Relaxed surfaces of Ba2Ni (C2/m)

Miller indices refer to the conventional cell with roughly a = 16.4 Å, b = 4.4 Å, c = 7.5 Å, beta = 99.8°. A slab's termination, or an adsorbate's site, needn't be the most stable one. Unless it was free, the lattice is the bulk crystal's, which may come from another functional.

A (100) slab with H added as an adsorbate (16 Ba, 1 H and 8 Ni atoms), relaxed in RPBE with the first 12 atoms held:
25
Lattice="8.6286 0 0 0 15.1036 0 0 0 20.8105" pbc="T T F"
Ba 2.157 7.399 6.672
Ba 6.471 7.399 6.672
Ba 2.157 14.95 6.672
Ba 6.471 14.95 6.672
Ba 0 3.385 7.771
Ba 4.314 3.385 7.771
Ba 0 10.937 7.771
Ba 4.314 10.937 7.771
Ni 0 0.464 9.001
Ni 4.314 0.464 9.001
Ni 0 8.016 9.001
Ni 4.314 8.016 9.001
Ni 6.471 1.49 9.173
Ni 2.157 1.416 9.281
Ni 2.157 9.044 9.305
Ni 6.471 9.038 9.29
Ba 2.157 13.651 10.501
Ba 2.157 6.147 10.56
Ba 6.471 6.144 10.568
Ba 6.471 13.794 10.733
Ba 4.322 9.659 11.638
Ba 8.621 9.659 11.638
Ba 4.402 2.041 11.698
Ba 8.541 2.041 11.698
H 6.471 0.681 12.466

A (100) slab with OH added as an adsorbate (16 Ba, 1 H, 8 Ni and 1 O atoms), relaxed in RPBE with the first 12 atoms held:
26
Lattice="8.6286 0 0 0 15.1036 0 0 0 20.8105" pbc="T T F"
Ba 2.157 7.399 6.672
Ba 6.471 7.399 6.672
Ba 2.157 14.95 6.672
Ba 6.471 14.95 6.672
Ba 0 3.385 7.771
Ba 4.314 3.385 7.771
Ba 0 10.937 7.771
Ba 4.314 10.937 7.771
Ni 0 0.464 9.001
Ni 4.314 0.464 9.001
Ni 0 8.016 9.001
Ni 4.314 8.016 9.001
Ni 2.157 1.478 9.152
Ni 6.471 1.417 9.277
Ni 2.157 9.042 9.294
Ni 6.471 9.052 9.304
Ba 6.471 13.645 10.51
Ba 2.157 6.147 10.551
Ba 6.471 6.151 10.557
Ba 2.157 13.778 10.727
Ba 0.004 9.671 11.64
Ba 4.311 9.671 11.64
Ba 0.095 2.039 11.729
Ba 4.22 2.039 11.729
O 2.157 0.609 12.653
H 2.157 0.279 13.568

A (100) slab with N added as an adsorbate (32 Ba, 1 N and 16 Ni atoms), relaxed in RPBE with the first 24 atoms held:
49
Lattice="8.6286 0 0 0 15.1036 0 0 0 28.7999" pbc="T T F"
Ba 2.157 7.139 6.508
Ba 6.471 7.139 6.508
Ba 2.157 14.69 6.508
Ba 6.471 14.69 6.508
Ba 0 3.143 7.621
Ba 4.314 3.143 7.621
Ba 0 10.694 7.621
Ba 4.314 10.694 7.621
Ni 0 0.223 8.807
Ni 4.314 0.223 8.807
Ni 0 7.775 8.807
Ni 4.314 7.775 8.807
Ni 2.157 1.215 9.091
Ni 6.471 1.215 9.091
Ni 2.157 8.767 9.091
Ni 6.471 8.767 9.091
Ba 2.157 5.924 10.444
Ba 6.471 5.924 10.444
Ba 2.157 13.476 10.444
Ba 6.471 13.476 10.444
Ba 0 1.898 11.542
Ba 4.314 1.898 11.542
Ba 0 9.45 11.542
Ba 4.314 9.45 11.542
Ba 0.07 5.699 14.607
Ba 4.327 5.781 14.776
Ba 4.414 13.381 14.78
Ba 0.095 13.325 14.913
Ba 6.404 9.215 15.712
Ba 2.28 1.816 15.901
Ba 6.575 1.799 15.905
Ba 1.915 9.384 16.498
Ni 6.526 6.415 17.075
Ni 2.434 6.257 17.247
Ni 0.166 6.882 17.206
Ni 2.266 14.12 17.272
Ni 6.642 14.126 17.267
Ni 4.462 7.431 17.496
Ni 4.453 15.007 17.497
Ni 0.146 0.05 17.569
Ba 4.447 12.118 18.638
Ba 0.19 4.425 18.731
Ba 4.541 4.659 18.867
N 0.961 9.743 18.945
Ba 0.238 12.131 19.127
Ba 7.414 8.464 19.522
Ba 2.359 0.631 19.855
Ba 6.613 0.584 19.857
Ba 2.57 8.267 20.027

A (100) slab with N added as an adsorbate (32 Ba, 1 N and 16 Ni atoms), relaxed in RPBE with the first 24 atoms held:
49
Lattice="8.6286 0 0 0 15.1036 0 0 0 28.7999" pbc="T T F"
Ba 2.157 7.139 6.508
Ba 6.471 7.139 6.508
Ba 2.157 14.69 6.508
Ba 6.471 14.69 6.508
Ba 0 3.143 7.621
Ba 4.314 3.143 7.621
Ba 0 10.694 7.621
Ba 4.314 10.694 7.621
Ni 0 0.223 8.807
Ni 4.314 0.223 8.807
Ni 0 7.775 8.807
Ni 4.314 7.775 8.807
Ni 2.157 1.215 9.091
Ni 6.471 1.215 9.091
Ni 2.157 8.767 9.091
Ni 6.471 8.767 9.091
Ba 2.157 5.924 10.444
Ba 6.471 5.924 10.444
Ba 2.157 13.476 10.444
Ba 6.471 13.476 10.444
Ba 0 1.898 11.542
Ba 4.314 1.898 11.542
Ba 0 9.45 11.542
Ba 4.314 9.45 11.542
Ba 4.334 5.808 14.688
Ba 0.02 5.703 14.763
Ba 0.018 13.345 14.815
Ba 4.333 13.381 14.781
Ba 2.157 1.818 15.902
Ba 6.505 1.817 15.901
Ba 2.157 9.26 15.911
Ba 6.505 9.261 15.912
Ni 2.18 6.415 17.014
Ni 6.484 6.416 17.013
Ni 2.189 14.112 17.243
Ni 6.475 14.111 17.242
Ni 4.332 7.32 17.428
Ni 4.332 0.024 17.518
Ni 0.018 15.02 17.544
Ni 0.017 7.386 17.576
Ba 4.331 4.519 18.591
Ba 0.017 12.153 18.743
Ba 4.331 12.179 18.664
Ba 0.017 4.794 19.02
N 0.018 7.433 19.42
Ba 2.176 0.593 19.854
Ba 6.489 0.593 19.854
Ba 2.225 8.148 20.014
Ba 6.441 8.148 20.016

A (100) slab with N added as an adsorbate (32 Ba, 1 N and 16 Ni atoms), relaxed in RPBE with the first 24 atoms held:
49
Lattice="8.6286 0 0 0 15.1036 0 0 0 28.7999" pbc="T T F"
Ba 2.157 7.139 6.508
Ba 6.471 7.139 6.508
Ba 2.157 14.69 6.508
Ba 6.471 14.69 6.508
Ba 0 3.143 7.621
Ba 4.314 3.143 7.621
Ba 0 10.694 7.621
Ba 4.314 10.694 7.621
Ni 0 0.223 8.807
Ni 4.314 0.223 8.807
Ni 0 7.775 8.807
Ni 4.314 7.775 8.807
Ni 2.157 1.215 9.091
Ni 6.471 1.215 9.091
Ni 2.157 8.767 9.091
Ni 6.471 8.767 9.091
Ba 2.157 5.924 10.444
Ba 6.471 5.924 10.444
Ba 2.157 13.476 10.444
Ba 6.471 13.476 10.444
Ba 0 1.898 11.542
Ba 4.314 1.898 11.542
Ba 0 9.45 11.542
Ba 4.314 9.45 11.542
Ba 0.006 5.786 14.744
Ba 4.32 5.808 14.748
Ba 4.32 13.269 14.72
Ba 0.006 13.316 14.779
Ba 2.161 9.327 15.915
Ba 6.477 9.328 15.915
Ba 6.372 1.749 15.993
Ba 2.263 1.751 15.994
Ni 2.175 6.45 17.2
Ni 6.463 6.451 17.199
Ni 2.163 13.843 17.161
Ni 6.474 13.843 17.16
Ni 0.004 7.394 17.47
Ni 4.318 7.417 17.475
Ni 0.005 14.912 17.487
Ni 4.317 14.971 17.481
N 4.319 1.664 18.077
Ba 4.318 4.231 18.673
Ba 0.002 4.563 18.65
Ba 0.003 12.142 18.79
Ba 4.317 12.063 18.754
Ba 2.308 0.722 19.683
Ba 6.328 0.72 19.683
Ba 2.178 8.004 19.806
Ba 6.462 8.005 19.806

A (100) slab with CO2H added as an adsorbate (32 Ba, 1 C, 1 H, 16 Ni and 2 O atoms), relaxed in RPBE with the first 24 atoms held:
52
Lattice="8.6286 0 0 0 15.1036 0 0 0 28.7999" pbc="T T F"
Ba 2.157 7.139 6.508
Ba 6.471 7.139 6.508
Ba 2.157 14.69 6.508
Ba 6.471 14.69 6.508
Ba 0 3.143 7.621
Ba 4.314 3.143 7.621
Ba 0 10.694 7.621
Ba 4.314 10.694 7.621
Ni 0 0.223 8.807
Ni 4.314 0.223 8.807
Ni 0 7.775 8.807
Ni 4.314 7.775 8.807
Ni 2.157 1.215 9.091
Ni 6.471 1.215 9.091
Ni 2.157 8.767 9.091
Ni 6.471 8.767 9.091
Ba 2.157 5.924 10.444
Ba 6.471 5.924 10.444
Ba 2.157 13.476 10.444
Ba 6.471 13.476 10.444
Ba 0 1.898 11.542
Ba 4.314 1.898 11.542
Ba 0 9.45 11.542
Ba 4.314 9.45 11.542
Ba 0 5.793 14.711
Ba 4.306 5.785 14.718
Ba 0.001 13.329 14.811
Ba 4.317 13.329 14.811
Ba 2.154 1.726 15.77
Ba 6.466 1.765 15.873
Ba 2.161 9.32 15.928
Ba 6.474 9.329 15.878
Ni 2.152 6.467 17.121
Ni 6.474 6.505 17.156
Ni 2.161 14.083 17.247
Ni 6.477 14.053 17.266
Ni 4.317 7.4 17.457
Ni 8.626 7.404 17.469
Ni 0.004 15.049 17.545
Ni 4.32 15.047 17.544
Ba 0.056 4.488 18.641
Ba 4.241 4.494 18.673
Ba 0.023 12.152 18.765
Ba 4.304 12.154 18.767
Ba 2.169 0.786 19.838
Ba 6.472 8.055 19.772
Ba 6.483 0.555 19.852
Ba 2.17 7.749 19.895
O 2.184 3.525 20.618
C 2.204 4.784 20.882
O 2.039 5.094 22.226
H 1.935 4.25 22.727

A (100) slab with CO2H added as an adsorbate (32 Ba, 1 C, 1 H, 16 Ni and 2 O atoms), relaxed in RPBE with the first 24 atoms held:
52
Lattice="8.6286 0 0 0 15.1036 0 0 0 28.7999" pbc="T T F"
Ba 2.157 7.139 6.508
Ba 6.471 7.139 6.508
Ba 2.157 14.69 6.508
Ba 6.471 14.69 6.508
Ba 0 3.143 7.621
Ba 4.314 3.143 7.621
Ba 0 10.694 7.621
Ba 4.314 10.694 7.621
Ni 0 0.223 8.807
Ni 4.314 0.223 8.807
Ni 0 7.775 8.807
Ni 4.314 7.775 8.807
Ni 2.157 1.215 9.091
Ni 6.471 1.215 9.091
Ni 2.157 8.767 9.091
Ni 6.471 8.767 9.091
Ba 2.157 5.924 10.444
Ba 6.471 5.924 10.444
Ba 2.157 13.476 10.444
Ba 6.471 13.476 10.444
Ba 0 1.898 11.542
Ba 4.314 1.898 11.542
Ba 0 9.45 11.542
Ba 4.314 9.45 11.542
Ba 0.016 5.819 14.748
Ba 4.332 13.333 14.748
Ba 4.331 5.804 14.754
Ba 0.019 13.32 14.779
Ba 2.17 1.765 15.863
Ba 6.482 1.759 15.853
Ba 2.169 9.344 15.862
Ba 6.491 9.353 15.883
Ni 2.174 6.499 17.199
Ni 6.492 6.5 17.207
Ni 2.165 14.017 17.211
Ni 6.501 14.018 17.21
Ni 0.02 15.012 17.422
Ni 0.02 7.481 17.475
Ni 4.331 7.466 17.48
Ni 4.335 14.922 17.471
Ba 0.023 4.563 18.656
Ba 4.338 4.577 18.678
Ba 4.316 12.099 18.69
Ba 8.613 12.205 18.897
Ba 6.581 0.51 19.823
Ba 2.174 8.116 19.788
Ba 6.492 8.093 19.795
Ba 2.132 0.54 19.854
O 7.666 13.41 21.352
C 0.164 13.986 21.459
O 0.647 14.093 22.751
H 8.618 13.668 23.355

A (100) slab with CO2H added as an adsorbate (32 Ba, 1 C, 1 H, 16 Ni and 2 O atoms), relaxed in RPBE with the first 24 atoms held:
52
Lattice="8.6286 0 0 0 15.1036 0 0 0 28.7999" pbc="T T F"
Ba 2.157 7.139 6.508
Ba 6.471 7.139 6.508
Ba 2.157 14.69 6.508
Ba 6.471 14.69 6.508
Ba 0 3.143 7.621
Ba 4.314 3.143 7.621
Ba 0 10.694 7.621
Ba 4.314 10.694 7.621
Ni 0 0.223 8.807
Ni 4.314 0.223 8.807
Ni 0 7.775 8.807
Ni 4.314 7.775 8.807
Ni 2.157 1.215 9.091
Ni 6.471 1.215 9.091
Ni 2.157 8.767 9.091
Ni 6.471 8.767 9.091
Ba 2.157 5.924 10.444
Ba 6.471 5.924 10.444
Ba 2.157 13.476 10.444
Ba 6.471 13.476 10.444
Ba 0 1.898 11.542
Ba 4.314 1.898 11.542
Ba 0 9.45 11.542
Ba 4.314 9.45 11.542
Ba 0.017 13.299 14.741
Ba 0.006 5.781 14.757
Ba 4.32 5.766 14.762
Ba 4.326 13.301 14.753
Ba 2.166 1.72 15.863
Ba 6.478 1.722 15.865
Ba 2.162 9.308 15.865
Ba 6.477 9.311 15.868
Ni 2.16 6.471 17.211
Ni 6.483 6.474 17.215
Ni 2.168 13.959 17.222
Ni 6.486 13.951 17.224
Ni 0.011 14.939 17.366
Ni 4.32 7.432 17.493
Ni 0.007 7.462 17.489
Ni 4.331 14.881 17.48
Ba 0.006 4.54 18.673
Ba 4.331 4.546 18.692
Ba 4.3 12.041 18.689
Ba 8.624 12.122 18.809
Ba 6.59 0.449 19.843
Ba 2.158 8.068 19.804
Ba 6.48 8.076 19.806
Ba 2.142 0.497 19.883
O 8.526 14.006 21.06
C 0.913 13.879 21.82
O 0.642 13.036 22.882
H 1.469 12.994 23.393

A (100) slab with CO2H added as an adsorbate (32 Ba, 1 C, 1 H, 16 Ni and 2 O atoms), relaxed in RPBE with the first 24 atoms held:
52
Lattice="8.6286 0 0 0 15.1036 0 0 0 28.7999" pbc="T T F"
Ba 2.157 7.139 6.508
Ba 6.471 7.139 6.508
Ba 2.157 14.69 6.508
Ba 6.471 14.69 6.508
Ba 0 3.143 7.621
Ba 4.314 3.143 7.621
Ba 0 10.694 7.621
Ba 4.314 10.694 7.621
Ni 0 0.223 8.807
Ni 4.314 0.223 8.807
Ni 0 7.775 8.807
Ni 4.314 7.775 8.807
Ni 2.157 1.215 9.091
Ni 6.471 1.215 9.091
Ni 2.157 8.767 9.091
Ni 6.471 8.767 9.091
Ba 2.157 5.924 10.444
Ba 6.471 5.924 10.444
Ba 2.157 13.476 10.444
Ba 6.471 13.476 10.444
Ba 0 1.898 11.542
Ba 4.314 1.898 11.542
Ba 0 9.45 11.542
Ba 4.314 9.45 11.542
Ba 4.302 13.319 14.749
Ba 4.309 5.785 14.774
Ba 8.618 5.784 14.775
Ba 8.622 13.317 14.753
Ba 2.15 9.288 15.804
Ba 2.148 1.74 15.862
Ba 6.463 1.75 15.87
Ba 6.465 9.334 15.884
Ni 2.147 6.502 17.204
Ni 6.462 6.494 17.227
Ni 2.147 14.016 17.167
Ni 6.462 14.002 17.195
Ni 4.303 7.486 17.51
Ni 8.62 7.486 17.511
Ni 4.315 14.959 17.489
Ni 8.608 14.959 17.493
Ba 4.3 4.572 18.692
Ba 8.624 4.572 18.692
Ba 0.062 12.084 18.745
Ba 4.234 12.081 18.739
Ba 2.146 0.448 19.84
Ba 6.46 0.541 19.774
Ba 6.462 8.093 19.819
Ba 2.148 8.195 19.838
O 2.154 10.849 20.747
O 2.135 13.081 21.054
C 2.146 11.887 21.491
H 2.147 11.736 22.593

A (100) slab with CO2H added as an adsorbate (32 Ba, 1 C, 1 H, 16 Ni and 2 O atoms), relaxed in RPBE with the first 24 atoms held:
52
Lattice="8.6286 0 0 0 15.1036 0 0 0 28.7999" pbc="T T F"
Ba 2.157 7.139 6.508
Ba 6.471 7.139 6.508
Ba 2.157 14.69 6.508
Ba 6.471 14.69 6.508
Ba 0 3.143 7.621
Ba 4.314 3.143 7.621
Ba 0 10.694 7.621
Ba 4.314 10.694 7.621
Ni 0 0.223 8.807
Ni 4.314 0.223 8.807
Ni 0 7.775 8.807
Ni 4.314 7.775 8.807
Ni 2.157 1.215 9.091
Ni 6.471 1.215 9.091
Ni 2.157 8.767 9.091
Ni 6.471 8.767 9.091
Ba 2.157 5.924 10.444
Ba 6.471 5.924 10.444
Ba 2.157 13.476 10.444
Ba 6.471 13.476 10.444
Ba 0 1.898 11.542
Ba 4.314 1.898 11.542
Ba 0 9.45 11.542
Ba 4.314 9.45 11.542
Ba 4.285 5.777 14.705
Ba 8.589 5.723 14.804
Ba 8.614 13.336 14.756
Ba 4.309 13.357 14.752
Ba 2.137 9.288 15.765
Ba 2.13 1.776 15.891
Ba 6.475 1.782 15.901
Ba 6.467 9.289 15.907
Ni 2.129 6.468 17.105
Ni 2.161 14.029 17.207
Ni 6.435 14.024 17.213
Ni 6.439 6.424 17.289
Ni 4.288 7.425 17.359
Ni 8.591 7.358 17.51
Ni 8.611 14.941 17.487
Ni 4.3 15.045 17.492
Ba 4.266 4.569 18.722
Ba 4.295 12.094 18.663
Ba 8.593 12.087 18.688
Ba 0.129 4.611 18.94
Ba 2.126 8.117 19.714
Ba 2.146 0.493 19.8
Ba 6.458 0.54 19.807
Ba 6.26 7.975 19.903
O 2.23 5.407 20.957
O 4.202 6.469 21.255
C 3.229 5.753 21.672
H 3.256 5.409 22.73

A (100) slab (16 Ba and 8 Ni atoms), relaxed in r2SCAN+rVV10:
24
Lattice="4.3143 0 0 0 15.1036 0 0 0 28.7743" pbc="T T F"
Ba 0 1.71 7.972
Ba 0 9.262 7.972
Ba 2.157 5.251 9.032
Ba 2.157 12.803 9.032
Ni 2.157 2.471 10.254
Ni 2.157 10.023 10.254
Ni 0 3.238 10.472
Ni 0 10.79 10.472
Ba 0 0.497 11.842
Ba 0 8.048 11.842
Ba 2.157 3.998 12.905
Ba 2.157 11.549 12.905
Ba 2.157 7.378 15.87
Ba 2.157 14.93 15.87
Ba 0 3.328 16.933
Ba 0 10.879 16.933
Ni 0 0.586 18.302
Ni 0 8.138 18.302
Ni 2.157 1.353 18.521
Ni 2.157 8.905 18.521
Ba 2.157 6.125 19.743
Ba 2.157 13.676 19.743
Ba 0 2.114 20.802
Ba 0 9.666 20.802

A (100) slab with Ba2 beyond the crystal's formula (34 Ba and 16 Ni atoms, net moment 0.5 μB), relaxed in r2SCAN+rVV10:
50
Lattice="4.3143 0 0 0 30.2072 0 0 0 34.7832" pbc="T T F"
Ba 2.157 30.088 8.303
Ba 2.157 18.826 10.843
Ba 2.157 11.084 10.91
Ba 2.157 3.468 11.025
Ba 2.157 26.499 11.048
Ba 0 14.692 11.806
Ba 0 22.375 11.991
Ba 0 7.054 12.061
Ba 0 29.924 12.272
Ni 0 11.977 13.148
Ni 0 19.579 13.123
Ni 2.157 12.745 13.341
Ni 0 4.32 13.359
Ni 2.157 20.333 13.365
Ni 0 27.073 13.419
Ni 2.157 5.082 13.55
Ni 2.157 27.8 13.673
Ba 2.157 17.532 14.638
Ba 2.157 10.027 14.796
Ba 2.157 25.065 14.901
Ba 2.157 2.465 15.081
Ba 0 13.539 15.755
Ba 0 21.003 15.833
Ba 0 5.964 15.948
Ba 0 28.552 16.098
Ba 0 16.951 18.685
Ba 0 9.332 18.835
Ba 0 1.757 19.029
Ba 0 24.5 18.95
Ba 2.157 12.831 19.702
Ba 2.157 20.439 19.882
Ba 2.157 5.269 19.987
Ba 2.157 27.971 20.146
Ni 2.157 17.704 21.111
Ni 2.157 10.214 21.233
Ni 2.157 2.552 21.442
Ni 0 10.976 21.424
Ni 0 18.431 21.364
Ni 2.157 25.171 21.418
Ni 0 3.32 21.635
Ni 0 25.924 21.661
Ba 0 15.58 22.512
Ba 0 8.242 22.722
Ba 0 23.129 22.792
Ba 0 0.604 22.977
Ba 2.157 19.004 23.735
Ba 2.157 11.828 23.759
Ba 2.157 4.212 23.873
Ba 2.157 26.677 23.94
Ba 2.157 15.415 26.48

A (100) slab with Ba4 beyond the crystal's formula (32 Ba and 14 Ni atoms, net moment 5.2 μB), relaxed in r2SCAN+rVV10:
46
Lattice="8.6286 0 0 0 15.1036 0 0 0 28.7743" pbc="T T F"
Ba 0 1.809 8.01
Ba 0 9.1 7.979
Ba 4.314 1.629 8.103
Ba 4.314 9.397 8.378
Ba 2.185 5.32 9.146
Ba 6.444 5.32 9.146
Ba 2.056 12.776 9.05
Ba 6.573 12.776 9.05
Ni 1.922 9.733 10.217
Ni 6.706 9.733 10.217
Ni 2.151 2.485 10.316
Ni 6.478 2.485 10.316
Ni 0 3.247 10.535
Ni 4.314 3.221 10.544
Ni 0 10.956 10.499
Ba 0 0.462 11.825
Ba 0 8.017 11.881
Ba 4.314 8.086 11.897
Ba 4.314 0.544 11.983
Ba 2.099 11.537 12.855
Ba 6.53 11.537 12.855
Ba 2.149 3.973 12.987
Ba 6.479 3.973 12.987
Ba 2.149 7.403 15.787
Ba 6.479 7.403 15.787
Ba 2.099 14.943 15.919
Ba 6.53 14.943 15.919
Ba 4.314 10.832 16.792
Ba 4.314 3.29 16.877
Ba 0 3.359 16.893
Ba 0 10.914 16.949
Ni 0 8.129 18.239
Ni 4.314 8.155 18.23
Ni 0 0.42 18.276
Ni 2.151 8.891 18.458
Ni 6.478 8.891 18.458
Ni 1.922 1.643 18.557
Ni 6.706 1.643 18.557
Ba 2.185 6.056 19.628
Ba 6.444 6.056 19.628
Ba 2.056 13.703 19.724
Ba 6.573 13.703 19.724
Ba 4.314 1.979 20.397
Ba 4.314 9.747 20.671
Ba 0 2.276 20.795
Ba 0 9.567 20.764

A (100) slab with Ba2 beyond the crystal's formula (18 Ba and 8 Ni atoms, net moment 1.1 μB), relaxed in r2SCAN+rVV10:
26
Lattice="4.3143 0 0 0 15.1036 0 0 0 34.7832" pbc="T T F"
Ba 2.157 14.968 8.334
Ba 2.157 3.592 10.86
Ba 2.157 11.321 10.945
Ba 0 7.171 12.032
Ba 0 14.761 12.086
Ni 0 4.399 13.203
Ni 0 11.942 13.333
Ni 2.157 5.147 13.441
Ni 2.157 12.692 13.556
Ba 2.157 2.453 14.815
Ba 2.157 9.959 14.842
Ba 0 5.897 15.887
Ba 0 13.462 15.957
Ba 0 1.834 18.826
Ba 0 9.399 18.896
Ba 2.157 5.337 19.941
Ba 2.157 12.844 19.969
Ni 2.157 2.604 21.228
Ni 2.157 10.15 21.342
Ni 0 3.354 21.45
Ni 0 10.898 21.58
Ba 0 0.536 22.697
Ba 0 8.125 22.751
Ba 2.157 3.975 23.838
Ba 2.157 11.704 23.924
Ba 2.157 0.328 26.449

A (100) slab with Ni beyond the crystal's formula (30 Ba and 16 Ni atoms, net moment 2.4 μB), relaxed in r2SCAN+rVV10:
46
Lattice="8.6286 0 0 0 15.1036 0 0 0 28.7743" pbc="T T F"
Ba 0 1.488 7.937
Ba 4.314 1.591 7.898
Ba 0 9.108 8.162
Ba 2.108 5.046 8.937
Ba 6.52 5.046 8.937
Ba 2.182 12.597 8.933
Ba 6.447 12.597 8.933
Ni 2.169 2.342 10.214
Ni 6.46 2.342 10.214
Ni 0 3.074 10.412
Ni 4.314 3.141 10.425
Ni 2.157 10.101 10.403
Ni 6.472 10.101 10.403
Ni 0 10.775 10.596
Ni 4.314 10.906 10.632
Ba 4.314 8.03 11.415
Ba 4.314 0.314 11.688
Ba 0 0.366 11.793
Ba 0 8.043 11.971
Ba 2.184 3.923 12.859
Ba 6.445 3.923 12.859
Ba 2.204 11.485 12.984
Ba 6.425 11.485 12.984
Ba 2.204 14.995 15.79
Ba 6.425 14.995 15.79
Ba 2.184 7.452 15.916
Ba 6.445 7.452 15.916
Ba 0 3.333 16.803
Ba 0 11.01 16.981
Ba 4.314 11.062 17.086
Ba 4.314 3.346 17.36
Ni 4.314 0.47 18.142
Ni 0 0.601 18.178
Ni 4.314 8.235 18.35
Ni 2.157 1.275 18.372
Ni 6.472 1.275 18.372
Ni 0 8.302 18.363
Ni 2.169 9.034 18.56
Ni 6.46 9.034 18.56
Ba 2.108 6.33 19.838
Ba 6.52 6.33 19.838
Ba 2.182 13.882 19.841
Ba 6.447 13.882 19.841
Ba 0 2.267 20.612
Ba 0 9.888 20.838
Ba 4.314 9.785 20.876

A (100) slab with Ba4 beyond the crystal's formula (16 Ba and 6 Ni atoms, net moment 2.3 μB), relaxed in r2SCAN+rVV10:
22
Lattice="4.3143 0 0 0 15.1036 0 0 0 28.7743" pbc="T T F"
Ba 0 1.734 8.08
Ba 0 9.359 8.251
Ba 2.157 5.412 9.168
Ba 2.157 12.774 9.223
Ni 2.157 2.582 10.321
Ni 2.157 9.632 10.279
Ni 0 3.341 10.538
Ba 0 0.572 11.91
Ba 0 8.139 11.92
Ba 2.157 4.026 12.991
Ba 2.157 11.548 12.956
Ba 2.157 7.35 15.783
Ba 2.157 14.931 15.818
Ba 0 3.237 16.854
Ba 0 10.804 16.865
Ni 0 8.035 18.236
Ni 2.157 1.744 18.496
Ni 2.157 8.794 18.454
Ba 2.157 5.964 19.606
Ba 2.157 13.706 19.552
Ba 0 2.017 20.524
Ba 0 9.642 20.694

A (100) slab with Ba10 beyond the crystal's formula (22 Ba and 6 Ni atoms), relaxed in r2SCAN+rVV10:
28
Lattice="4.3143 0 0 0 15.1036 0 0 0 36.7636" pbc="T T F"
Ba 2.157 13.296 7.154
Ba 0 1.341 9.162
Ba 0 10.179 9.188
Ni 0 13.311 9.205
Ba 2.157 13.308 11.383
Ba 2.157 5.686 11.557
Ba 0 2.004 13.237
Ba 0 9.398 13.231
Ba 0 5.575 15.778
Ba 0 13.119 15.827
Ba 2.157 1.513 17.034
Ba 2.157 9.069 17.08
Ni 2.157 6.307 18.288
Ni 2.157 13.85 18.284
Ni 0 7.03 18.475
Ni 0 14.59 18.48
Ba 0 4.267 19.684
Ba 0 11.823 19.729
Ba 2.157 0.217 20.936
Ba 2.157 7.761 20.985
Ba 2.157 3.938 23.533
Ba 2.157 11.332 23.527
Ba 0 7.65 25.206
Ba 0 0.028 25.38
Ni 2.157 0.025 27.559
Ba 2.157 3.157 27.576
Ba 2.157 11.995 27.601
Ba 0 0.04 29.61

A (100) slab with Ba12 beyond the crystal's formula (24 Ba and 6 Ni atoms, net moment 4 μB), relaxed in r2SCAN+rVV10:
30
Lattice="4.3143 0 0 0 15.1036 0 0 0 36.7636" pbc="T T F"
Ba 2.157 0.115 7.73
Ba 2.157 7.688 8.093
Ba 0 11.336 9.243
Ba 0 3.784 9.282
Ni 2.157 9.547 10.435
Ba 0 0.146 11.626
Ba 0 7.785 11.713
Ba 2.157 11.357 12.942
Ba 2.157 3.743 13.134
Ba 2.157 14.988 15.815
Ba 2.157 7.399 15.864
Ba 0 10.885 16.945
Ba 0 3.39 17.07
Ni 0 0.612 18.272
Ni 0 8.16 18.282
Ni 2.157 1.349 18.492
Ni 2.157 8.904 18.481
Ba 2.157 13.674 19.694
Ba 2.157 6.178 19.819
Ba 0 2.076 20.948
Ba 0 9.665 20.9
Ba 0 13.321 23.629
Ba 0 5.707 23.822
Ba 2.157 1.814 25.137
Ba 2.157 9.279 25.05
Ni 0 7.516 26.329
Ba 2.157 5.728 27.521
Ba 2.157 13.279 27.482
Ba 0 9.376 28.67
Ba 0 1.845 29.033

A (100) slab with Ba32 beyond the crystal's formula (48 Ba and 8 Ni atoms), relaxed in r2SCAN+rVV10:
56
Lattice="4.3143 0 0 0 30.2072 0 0 0 36.7636" pbc="T T F"
Ba 2.156 0.018 7.662
Ba 2.157 7.575 7.663
Ba 2.155 15.125 7.664
Ba 2.156 22.682 7.663
Ba 4.313 3.907 9.16
Ba 4.312 11.458 9.161
Ba 4.313 19.012 9.158
Ba 4.313 26.562 9.164
Ba 4.313 0.105 11.574
Ba 4.312 7.657 11.576
Ba 4.313 15.208 11.575
Ba 4.313 22.761 11.577
Ba 2.156 3.814 13.133
Ba 2.156 11.368 13.134
Ba 2.156 18.917 13.132
Ba 2.156 26.473 13.136
Ba 2.155 7.435 15.807
Ba 2.155 14.987 15.809
Ba 2.155 22.539 15.808
Ba 2.155 30.089 15.809
Ba 0 3.38 17.042
Ba 0 10.933 17.043
Ba 0 18.485 17.041
Ba 4.314 26.036 17.045
Ni 4.313 0.615 18.272
Ni 4.313 8.169 18.273
Ni 4.313 15.72 18.273
Ni 4.313 23.271 18.274
Ni 2.156 1.343 18.49
Ni 2.156 8.896 18.491
Ni 2.156 16.447 18.491
Ni 2.156 23.998 18.492
Ba 2.157 6.131 19.719
Ba 2.157 13.681 19.721
Ba 2.157 21.233 19.72
Ba 2.157 28.785 19.721
Ba 4.312 2.077 20.954
Ba 4.313 9.628 20.956
Ba 4.312 17.179 20.955
Ba 4.312 24.73 20.958
Ba 0.004 5.696 23.628
Ba 0.004 13.251 23.631
Ba 0.003 20.798 23.63
Ba 0.003 28.353 23.629
Ba 2.159 1.856 25.187
Ba 2.159 9.406 25.189
Ba 2.159 16.96 25.19
Ba 2.159 24.51 25.19
Ba 2.161 5.606 27.6
Ba 2.161 13.157 27.605
Ba 2.16 20.709 27.601
Ba 2.161 28.262 27.602
Ba 0.004 1.942 29.099
Ba 0.005 9.489 29.102
Ba 0.004 17.046 29.102
Ba 0.005 24.594 29.101
